Relaxed surfaces of MgSiP2 (I-42d)

Miller indices refer to the conventional cell with roughly a = 5.7 Å, c = 10.2 Å. A slab's termination, or an adsorbate's site, needn't be the most stable one. Unless it was free, the lattice is the bulk crystal's, which may come from another functional.

A (102) slab (12 Mg, 24 P and 12 Si atoms), relaxed in r2SCAN+rVV10:
48
Lattice="5.7104 0 0 0 15.2743 0 0 0 24.1189" pbc="T T F"
P 4.302 2.131 6.907
P 4.574 5.676 7.115
P 3.888 13.311 7.058
P 4.212 9.237 7.408
Mg 5.397 15.205 7.59
Mg 5.424 11.468 7.666
Si 5.377 3.714 7.783
Si 5.441 7.511 7.945
Si 3.004 13.14 9.046
Mg 2.968 1.681 9.059
Mg 2.945 5.479 9.095
P 1.535 7.554 9.145
Si 2.893 9.377 9.225
P 1.711 11.264 9.208
P 1.29 3.603 9.284
P 1.536 14.867 9.312
P 4.343 13.097 10.895
P 4.608 1.438 11.042
P 4.097 9.121 11.122
Si 0.1 14.793 11.062
Si 0.085 3.345 11.171
P 4.35 5.075 11.2
Mg 0.042 7.197 11.237
Mg 0.094 11.029 11.171
Mg 2.897 1.222 12.882
P 1.495 3.343 12.919
Si 2.94 5.074 12.948
Mg 2.949 12.664 12.948
P 1.242 14.572 12.997
P 1.753 6.981 13.077
Si 2.955 8.9 13.057
P 1.488 10.596 13.224
P 4.145 4.815 14.835
P 4.391 8.825 14.807
P 4.566 12.429 14.911
Si 0.038 14.316 14.894
P 4.39 0.865 14.974
Mg 0.09 2.94 15.024
Mg 0.113 6.738 15.06
Si 0.149 10.552 15.073
Si 2.586 0.907 16.174
Si 2.522 4.704 16.336
Mg 2.542 8.488 16.529
Mg 2.569 12.224 16.453
P 1.357 14.455 16.711
P 1.719 2.742 17.004
P 1.032 10.382 17.061
P 1.447 6.288 17.212

A (110) slab (6 Mg, 12 P and 6 Si atoms), relaxed in r2SCAN+rVV10:
24
Lattice="6.4824 0 0 -1.4521 6.3177 0 0 0 24.7547" pbc="T T F"
P 2.829 5.688 6.903
P 0.042 2.233 7.387
Mg 2.397 3.289 7.589
Si 6.089 0.069 7.749
P -0.446 5.36 9.116
Mg 1.911 6.303 9.229
Si -0.655 3.112 9.322
P 3.688 2.468 9.581
P 0.444 2.473 11.196
Si 2.585 3.142 11.417
Mg -1.349 6.277 11.357
P 2.738 5.385 11.478
P 3.464 2.227 13.277
Si 1.859 6.301 13.338
Mg -0.623 3.118 13.398
P -0.282 5.632 13.558
P 2.962 5.626 15.174
Si -1.381 6.271 15.433
Mg 2.637 3.145 15.525
P 0.28 2.201 15.639
Si 5.363 3.228 17.005
Mg 3.123 0.131 17.166
P -0.685 5.391 17.368
P 3.555 2.529 17.851

A (116) slab (14 Mg, 28 P and 14 Si atoms), relaxed in r2SCAN+rVV10 with the first 24 atoms held:
56
Lattice="8.0757 0 0 0 13.1322 0 0 0 24.1312" pbc="T T F"
Mg 0 5.683 10.279
Si 4.038 5.683 10.279
Mg 2.019 12.249 10.279
Si 6.057 12.249 10.279
P 1.849 1.626 10.603
P 0.17 8.192 10.603
P 6.227 1.312 10.734
P 3.868 7.878 10.734
Si 0 1.958 11.838
Mg 4.038 1.958 11.838
Si 2.019 8.524 11.838
Mg 6.057 8.524 11.838
P 4.208 4.467 12.162
P 5.887 11.033 12.162
P 7.906 4.153 12.293
P 2.189 10.719 12.293
Mg 2.019 4.8 13.397
Si 6.057 4.8 13.397
Mg 0 11.366 13.397
Si 4.038 11.366 13.397
P 0.17 0.743 13.721
P 1.849 7.309 13.721
P 3.868 0.429 13.853
P 6.227 6.995 13.853
P 0.245 2.666 7.223
P 1.774 9.232 7.223
Mg 7.6 0.33 7.52
P 3.827 2.303 7.458
Mg 2.495 6.896 7.52
P 6.267 8.869 7.458
Si 4.875 0.455 7.665
Si 5.22 7.021 7.665
Mg 6.162 2.939 8.503
Mg 3.933 9.505 8.503
Si 1.914 2.761 8.617
Si 0.104 9.327 8.617
P 5.901 5.427 9.093
P 4.193 11.993 9.093
P 2.179 4.986 9.181
P 7.916 11.552 9.181
Si 1.948 0.917 14.99
Mg 6.05 1.114 14.961
Si 0.071 7.483 14.99
Mg 4.044 7.68 14.961
P 5.694 3.663 15.379
P 4.4 10.229 15.379
P 1.962 3.122 15.489
P 0.057 9.688 15.489
Si 3.648 4.362 15.998
Si 6.447 10.928 15.998
Mg 7.965 4.303 16.269
Mg 2.129 10.869 16.269
P 3.047 6.271 16.865
P 0.818 6.484 16.932
P 7.047 12.837 16.865
P 1.201 13.05 16.932

A (101) slab (12 Mg, 24 P and 12 Si atoms), relaxed in r2SCAN+rVV10 with the first 22 atoms held:
48
Lattice="6.4824 0 0 -1.4521 10.2533 0 0 0 29.2478" pbc="T T F"
Mg 3.967 1.234 11.514
Mg 0 6.361 11.514
P 3.081 3.527 12.136
P -0.886 8.653 12.136
Mg 0.726 2.824 12.758
Mg 3.241 7.951 12.758
P -0.372 4.953 13.589
P 2.143 10.079 13.589
Si 3.967 4.414 14.002
Si 0 9.541 14.002
P 0.354 1.148 14.624
P 2.87 6.275 14.624
Si 4.693 0.878 15.246
Si 0.726 6.004 15.246
P 3.807 2.902 15.658
P -0.16 8.029 15.658
Mg 1.452 2.468 16.49
Mg 3.967 7.594 16.49
P 0.566 4.761 17.112
P 3.081 9.887 17.112
Mg 4.693 4.058 17.734
Mg 0.726 9.185 17.734
P 1.921 6.281 7.435
Mg -0.502 6.85 8.074
Mg 3.816 2.048 8.234
P 4.592 8.904 8.427
P 1.969 4.194 8.47
Si -0.247 3.17 8.878
Si 2.562 8.034 8.985
P 1.41 10.077 9.4
P 5.293 5.065 9.689
Si -0.768 9.873 10.163
Si 3.166 4.87 10.337
P -0.08 1.704 10.642
P 2.338 6.843 10.835
P 0.947 0.995 18.558
P 3.686 6.221 18.601
Si 1.495 5.692 18.956
Si 5.266 0.492 19.051
P 4.185 2.409 19.683
Si 1.997 2.472 19.714
P 0.465 7.557 19.675
Si 4.767 7.356 20.342
P 1.155 4.231 20.658
P 3.944 9.407 20.799
Mg 5.045 4.403 21.034
Mg 2.247 7.618 21.494
P 4.34 6.403 22.267

A (321) slab (14 Mg, 28 P and 14 Si atoms), relaxed in r2SCAN+rVV10 with the first 22 atoms held:
56
Lattice="6.4824 0 0 0.3891 16.3021 0 0 0 25.9923" pbc="T T F"
P 3.276 9.775 11.008
Si 0.726 2.56 11.072
P 5.065 3.239 11.07
Mg 2.904 12.242 11.463
P 0.549 13.178 11.527
Mg 4.693 5.621 11.854
P 2.338 6.473 12.248
Si 0.389 15.302 12.246
Si 2.178 8.681 12.637
P 6.517 9.359 12.635
P 4.728 15.896 12.573
Mg 3.967 2.06 13.028
P 1.612 2.996 13.092
Mg 6.145 11.742 13.419
Si 1.452 5.121 13.81
P 3.79 12.593 13.813
P 5.791 5.715 14.138
Si 3.63 14.802 14.202
P 1.487 15.48 14.2
Mg 5.419 8.181 14.593
P 3.064 9.117 14.657
Mg 0.726 1.56 14.984
P 4.628 4.458 7.403
Mg 0.623 4.991 7.523
P 2.138 7.15 7.849
P 4.141 0.964 8.087
Si 4.077 6.35 8.337
Mg 0.037 1.113 8.598
Si 4.008 2.915 9.043
Mg 1.853 9.423 8.993
P 6.063 10.519 8.987
P 1.742 3.466 9.265
P 3.834 13.378 9.287
P 5.518 7.066 9.84
Si 5.636 12.522 9.925
Mg 1.385 5.992 10.079
Mg 3.878 15.802 10.128
P 1.036 0.331 10.718
Si 5.409 9.205 10.661
P 4.878 2.38 15.34
Si 2.872 11.238 15.407
P 2.669 5.499 15.646
Si 4.739 4.587 15.776
P 0.648 11.784 15.801
Mg 6.529 14.284 15.929
P 4.207 15.216 16.33
Si 3.457 1.133 16.47
Mg 2.273 7.888 16.753
Si 5.655 10.422 16.832
P 6.235 8.339 17.111
P 1.726 1.827 17.426
P 3.72 11.117 17.44
Mg 1.834 4.457 17.762
P 5.698 4.778 17.779
Si 4.813 6.751 18.061
P 2.915 6.855 18.929

A (312) slab (14 Mg, 28 P and 14 Si atoms), relaxed in r2SCAN+rVV10 with the first 22 atoms held:
56
Lattice="6.4824 0 0 2.9043 14.9956 0 0 0 26.0847" pbc="T T F"
Mg 0 0 11.623
Mg 0.726 3.749 11.623
Si 1.452 7.498 11.623
Si 2.178 11.247 11.623
P 6.517 11.892 11.834
P 4.127 0.869 11.977
P 5.791 7.96 12.12
P 4.853 4.435 12.263
Si 3.967 2.662 13.324
Si 4.693 6.411 13.324
Mg 5.419 10.159 13.324
Mg 6.145 13.908 13.324
P 2.55 7.055 13.535
P 3.064 11.029 13.678
P 1.824 3.123 13.821
P 3.79 14.594 13.965
Si 0.726 1.574 15.026
Mg 1.452 5.323 15.026
Mg 2.178 9.072 15.026
Si 2.904 12.821 15.026
P 5.065 2.219 15.236
P 5.579 6.192 15.379
P 0.862 4.015 7.122
P 5.356 7.006 8.208
P 5.72 10.833 8.34
Si 6.918 5.578 8.527
P 4.321 2.706 8.576
Si 6.49 2.722 8.63
Mg 7.182 8.856 8.606
Mg 7.86 12.463 8.579
P 6.101 14.207 8.713
Mg 4.164 5 9.756
Si 3.347 1.125 9.884
Mg 4.714 8.866 9.926
Si 5.407 12.401 9.887
P 1.15 1.686 10.165
P 1.771 5.715 10.286
P 3.203 12.754 10.325
P 2.312 9.241 10.508
P 6.329 9.815 15.731
P 7.27 13.467 15.688
Si 5.419 7.988 16.738
Mg 4.66 4.242 16.789
P 3.892 11.983 16.825
Si 6.124 11.844 16.89
Mg 4.057 0.916 17.086
P 1.472 1.013 17.094
P 3.203 8.278 17.335
P 2.156 4.562 17.461
Si 1.785 6.675 17.83
Si 0.666 2.856 17.951
Mg 8.662 13.168 18.045
Mg 7.753 9.752 18.277
P 6.454 7.515 18.687
P 5.245 2.839 18.824
P 6.781 11.897 18.993

A (310) slab (24 Mg, 48 P and 24 Si atoms), relaxed in r2SCAN+rVV10 with the first 36 atoms held:
96
Lattice="10.3556 0 0 -0.4218 17.6862 0 0 0 25.1547" pbc="T T F"
Si 8.781 0.884 10.772
Mg 0.909 5.306 10.772
Si 3.392 9.727 10.772
Mg 5.876 14.149 10.772
P 4.291 1.952 11
P 9.257 10.796 11
P 3.303 5.415 11.598
P 8.27 14.258 11.598
Si 5.178 0 11.674
Mg 7.661 4.422 11.674
Si -0.211 8.843 11.674
Mg 2.273 13.265 11.674
P 0.422 1.217 11.75
P 5.389 10.06 11.75
P 7.307 0.258 12.349
P 1.918 9.101 12.349
Si 4.058 3.537 12.577
Mg 6.541 7.959 12.577
Si 9.025 12.38 12.577
Mg 1.153 16.802 12.577
P 9.923 4.605 12.805
P 4.534 13.448 12.805
P 8.936 8.068 13.404
P 3.547 16.911 13.404
Si 0.455 2.653 13.48
Mg 2.938 7.074 13.48
Si 5.421 11.496 13.48
Mg 7.905 15.918 13.48
P 6.054 3.87 13.556
P 0.666 12.713 13.556
P 2.583 2.911 14.155
P 7.55 11.754 14.155
Mg 7.207 1.769 14.383
Si 9.69 6.19 14.383
Mg 1.818 10.612 14.383
Si 4.301 15.033 14.383
P 3.029 14.445 7.348
P 8.739 5.834 7.419
Mg 0.576 16.053 7.577
P 2.787 0.099 7.76
P 4.455 4.772 8.04
P 9.396 14.066 7.985
Si 2.294 5.085 8.173
P 6.199 8.725 8.193
Mg 7.074 15.231 8.335
Mg 1.626 7.586 8.382
Si 3.943 12.904 8.531
P 0.982 3.402 8.625
Si 9.25 4.09 8.555
P 6.075 12.818 8.62
Mg 5.455 2.619 8.941
Si 3.004 16.034 8.922
Si 7.764 7.169 8.997
P 4.137 8.219 9.103
Mg 0.172 12.225 9.223
P 8.743 17.048 9.15
P 2.578 11.517 9.633
P 7.91 2.748 9.703
Mg 2.042 1.319 9.772
Mg 6.878 10.69 9.788
Si 4.589 6.089 9.867
P 9.944 7.547 9.87
Si 9.612 15.129 9.943
P 4.994 16.356 9.882
P 1.434 15.335 10.571
P 6.622 6.329 10.681
P -0.269 16.008 14.435
P 5.147 7.392 14.601
Si 6.07 5.418 15.227
P 4.227 10.836 15.228
Si 0.61 14.186 15.281
Mg 3.716 0.803 15.371
P 9.784 1.875 15.354
P 1.348 6.481 15.441
Mg 8.105 9.545 15.365
P 6.249 15.322 15.503
Mg 3.08 4.673 15.978
P 8.213 5.553 15.959
Mg 7.733 13.403 16.013
P 2.639 14.934 16.061
Si -0.23 17.472 16.093
Si 4.955 8.966 16.303
P 0.028 9.794 16.446
P 5.992 1.209 16.553
Si 1.638 8.34 16.601
Si 6.857 17.181 16.586
Mg 3.319 12.519 16.849
Mg 7.436 3.264 16.914
P 1.948 16.944 16.935
Si 0.871 11.733 16.999
P 9.92 13.471 17.149
P 5.279 4.806 17.219
Mg 6.711 6.926 17.549
P 6.758 9.365 17.459
P 8.673 16.942 17.707
P 3.31 8.788 17.828

A (211) slab (10 Mg, 20 P and 10 Si atoms), relaxed in r2SCAN+rVV10 with the first 15 atoms held:
40
Lattice="6.4824 0 0 -1.063 10.3009 0 0 0 27.4224" pbc="T T F"
Mg 4.693 5.021 11.494
P 2.338 5.803 12.012
Mg 3.967 1.323 12.113
P 1.612 2.239 12.318
Si 2.178 7.927 12.732
P 0.035 8.597 12.833
Si 1.452 4.229 13.351
P 5.791 4.767 13.765
Mg 0.726 0.532 13.97
P 4.853 1.314 14.488
Mg 5.419 7.135 14.589
P 3.064 8.051 14.795
Si 4.693 3.438 15.208
P 2.55 4.109 15.309
Si 2.904 10.041 15.828
P 4.063 0.906 7.049
Mg -0.038 1.249 7.696
Si 3.643 2.323 8.587
P 1.581 3.217 8.631
Mg 2.288 9.736 9.068
P 5.406 6.662 9.602
P -0.164 10.18 9.57
Mg 1.091 5.535 9.854
Si 0.694 1.99 10.333
P 4.999 2.79 10.268
Si 5.449 8.467 10.847
P 3.33 9.201 11.259
P 1.799 0.259 16.239
Mg 2.229 6.364 16.586
P 5.686 3.62 17.146
P -0.192 7.064 17.095
Mg 1.57 2.614 17.198
Si -0.686 9.165 17.185
P 3.885 9.949 17.858
Si 5.258 5.443 18.387
P 3.165 6.102 18.917
Mg 4.946 2.298 19.123
Si 1.952 4.335 19.504
P 2.47 2.27 19.577
P -0.141 4.656 20.166

A (211) slab (10 Mg, 20 P and 10 Si atoms), relaxed in r2SCAN+rVV10 with the first 15 atoms held:
40
Lattice="6.4824 0 0 -1.063 10.3009 0 0 0 27.4224" pbc="T T F"
Mg 4.693 5.021 11.494
P 2.338 5.803 12.012
Mg 3.967 1.323 12.113
P 1.612 2.239 12.318
Si 2.178 7.927 12.732
P 0.035 8.597 12.833
Si 1.452 4.229 13.351
P 5.791 4.767 13.765
Mg 0.726 0.532 13.97
P 4.853 1.314 14.488
Mg 5.419 7.135 14.589
P 3.064 8.051 14.795
Si 4.693 3.438 15.208
P 2.55 4.109 15.309
Si 2.904 10.041 15.828
P 4.078 0.903 7.048
Mg -0.022 1.247 7.688
Si 3.652 2.329 8.581
P 1.589 3.221 8.629
Mg 2.297 9.75 9.067
P 5.407 6.662 9.606
P -0.158 10.185 9.572
Mg 1.092 5.533 9.849
Si 0.693 1.996 10.329
P 4.999 2.784 10.279
Si 5.45 8.47 10.844
P 3.332 9.202 11.262
P 1.799 0.258 16.245
Mg 2.24 6.363 16.586
P -0.182 7.055 17.097
Mg 1.57 2.618 17.192
P 5.68 3.608 17.152
Si -0.673 9.155 17.192
P 3.881 9.916 17.863
Si 5.27 5.432 18.393
P 3.181 6.103 18.921
Mg 4.912 2.187 19.043
Si 1.972 4.34 19.507
P 2.454 2.266 19.572
P -0.121 4.65 20.169

A (101) slab (12 Mg, 24 P and 12 Si atoms), relaxed in r2SCAN+rVV10:
48
Lattice="5.7104 0 0 0 11.6395 0 0 0 29.2478" pbc="T T F"
P 4.907 10.52 7.553
Mg 5.524 8.07 8.08
Mg 2.051 2.51 8.301
P 4.296 5.873 8.345
P 1.016 11.605 8.56
Si 0.098 4.235 8.901
Si 3.098 10.266 9.092
P 1.912 8.349 9.434
P 4.347 2.554 9.614
Si 2.998 6.472 10.113
Si 5.505 0.759 10.357
P 1.413 4.961 10.659
P 4.177 10.738 10.977
Mg 0.147 8.805 11.424
Mg 2.864 3.123 11.604
P 4.105 7.022 12.04
P 1.154 1.28 12.083
Mg 0.046 5.247 12.723
Mg 2.754 11.147 12.969
P 4.335 3.336 13.637
P 1.431 9.11 13.596
Si 2.913 7.448 13.934
Si 0.015 1.619 13.991
P 1.735 5.628 14.563
P 4.59 11.456 14.685
Si 2.87 3.825 15.257
Si 0.058 9.636 15.314
P 1.479 2.108 15.611
P 4.286 7.974 15.651
Mg 5.609 5.937 16.279
Mg 2.901 0.198 16.525
P 4.009 4.164 17.165
P 1.25 10.062 17.208
Mg 0.009 2.322 17.644
Mg 3.002 8.279 17.824
P 1.321 6.346 18.271
P 4.269 0.483 18.589
Si 2.65 4.685 18.891
Si 0.142 10.612 19.134
P 1.491 2.89 19.634
P 4.767 8.735 19.814
Si 0.243 6.818 20.156
Si 2.953 1.21 20.347
P 3.872 5.479 20.688
Mg 4.906 2.934 20.947
P 1.441 11.211 20.903
Mg 2.669 9.014 21.168
P 2.052 6.564 21.695

A (101) slab (20 Mg, 40 P and 20 Si atoms), relaxed in r2SCAN+rVV10:
80
Lattice="5.7104 0 0 0 11.6395 0 0 0 39.1996" pbc="T T F"
P 4.893 10.529 7.55
Mg 5.499 8.07 8.059
Mg 2.03 2.509 8.297
P 4.282 5.864 8.333
P 1.001 11.61 8.566
Si 0.086 4.236 8.913
Si 3.084 10.27 9.085
P 1.899 8.346 9.396
P 4.328 2.553 9.607
Si 2.977 6.469 10.093
Si 5.485 0.764 10.365
P 1.386 4.98 10.677
P 4.162 10.734 10.974
Mg 0.134 8.791 11.379
Mg 2.846 3.131 11.591
P 4.085 7.016 12.011
P 1.128 1.302 12.095
Mg 0.032 5.275 12.766
Mg 2.736 11.177 12.953
P 1.428 9.119 13.533
P 4.306 3.355 13.624
Si 2.903 7.447 13.9
Si 5.709 1.658 14.01
P 1.71 5.673 14.617
P 4.553 11.495 14.684
Si 0.015 9.646 15.211
Si 2.873 3.866 15.263
P 4.291 7.967 15.596
P 1.456 2.162 15.651
Mg 2.874 0.248 16.541
Mg 0.021 6.063 16.47
P 4.069 4.249 17.125
P 1.214 10.042 17.08
Mg 0.031 2.442 17.74
Mg 2.881 8.23 17.697
P 4.321 0.52 18.592
P 1.45 6.317 18.557
Si 2.881 4.639 18.99
Si 0.032 10.45 18.953
P 1.694 2.835 19.623
P 4.549 8.646 19.576
Si 2.887 1.031 20.247
Si 0.025 6.842 20.21
P 4.305 5.164 20.643
P 1.466 10.961 20.608
Mg 0.026 3.251 21.503
Mg 2.886 9.039 21.46
P 4.069 1.439 22.12
P 1.214 7.231 22.075
Mg 2.876 5.417 22.729
Mg 0.019 11.233 22.658
P 4.311 9.319 23.549
P 1.436 3.514 23.603
Si 0.018 7.615 23.937
Si 2.87 1.835 23.989
P 1.697 11.625 24.516
P 4.565 5.808 24.583
Si 2.854 9.823 25.189
Si 0.048 4.034 25.3
P 1.451 8.126 25.575
P 4.283 2.362 25.667
Mg 5.592 0.304 26.247
Mg 2.887 6.206 26.433
P 3.983 10.179 27.104
P 1.23 4.465 27.188
Mg 5.701 8.35 27.609
Mg 2.989 2.69 27.82
P 1.307 0.747 28.226
P 4.241 6.501 28.523
Si 2.63 10.717 28.835
Si 0.122 5.012 29.107
P 1.473 8.928 29.593
P 4.755 3.135 29.804
Si 0.229 1.211 30.114
Si 2.942 7.245 30.287
P 3.856 11.51 30.634
P 1.427 5.617 30.866
Mg 4.885 8.972 30.903
Mg 2.644 3.411 31.141
P 2.038 0.952 31.65

A (103) slab (16 Mg, 32 P and 16 Si atoms), relaxed in r2SCAN+rVV10 with the first 26 atoms held:
64
Lattice="10.3556 0 0 3.1489 10.9781 0 0 0 25.9568" pbc="T T F"
P 5.389 2.91 10.919
P 6.963 8.399 10.919
Mg 6.996 0.964 11.16
Mg 8.57 6.453 11.16
P 9.257 2.05 11.524
P 10.832 7.539 11.524
Mg 1.818 5.419 11.887
Mg 3.392 10.908 11.887
P 2.638 0.729 12.129
P 4.212 6.218 12.129
Si 5.421 4.386 12.615
Si 6.996 9.875 12.615
P 7.55 5.01 12.978
P 9.125 10.499 12.978
Si 9.025 3.352 13.342
Si 10.599 8.841 13.342
P 11.021 4.265 13.828
P 12.596 9.754 13.828
Mg 2.273 2.318 14.069
Mg 3.847 7.808 14.069
P 4.534 3.405 14.433
P 6.109 8.894 14.433
Mg 5.876 1.285 14.797
Mg 7.45 6.774 14.797
P 8.27 2.083 15.038
P 9.845 7.572 15.038
P 5.758 1.911 7.566
P 9.763 1.702 7.821
P 11.631 7.064 8.016
Si 7.675 0.946 8.162
P 5.303 6.429 8.392
Si 9.485 6.792 8.408
Mg 1.321 0.097 8.479
P 4.07 0.702 8.569
Mg 3.053 5.424 8.607
Mg 6.297 4.2 8.91
Mg 8.123 9.224 8.903
P 8.807 4.823 9.111
P 10.41 10.169 9.327
Si 10.088 3.029 9.639
Si 11.846 8.5 9.702
P 1.93 3.571 9.938
P 3.602 9.194 10.031
Si 5.013 7.399 10.335
Si 3.459 1.938 10.417
Si 9.367 0.254 15.53
Si 11.02 5.667 15.627
P 2.834 6.358 15.948
P 1.141 0.931 15.956
Si 5.721 10.225 16.248
Si 4.37 4.697 16.314
P 7.804 10.937 16.622
P 6.417 5.513 16.849
Mg 9.213 8.921 17.012
Mg 8.263 3.644 17.069
P 11.289 10.514 17.337
Mg 1.511 3.003 17.447
Mg 2.704 8.461 17.386
P 10.327 4.958 17.586
Si 6.784 7.554 17.553
Si 5.283 1.661 17.781
P 5.1 8.938 17.952
P 3.948 3.398 18.137
P 7.408 1.43 18.375
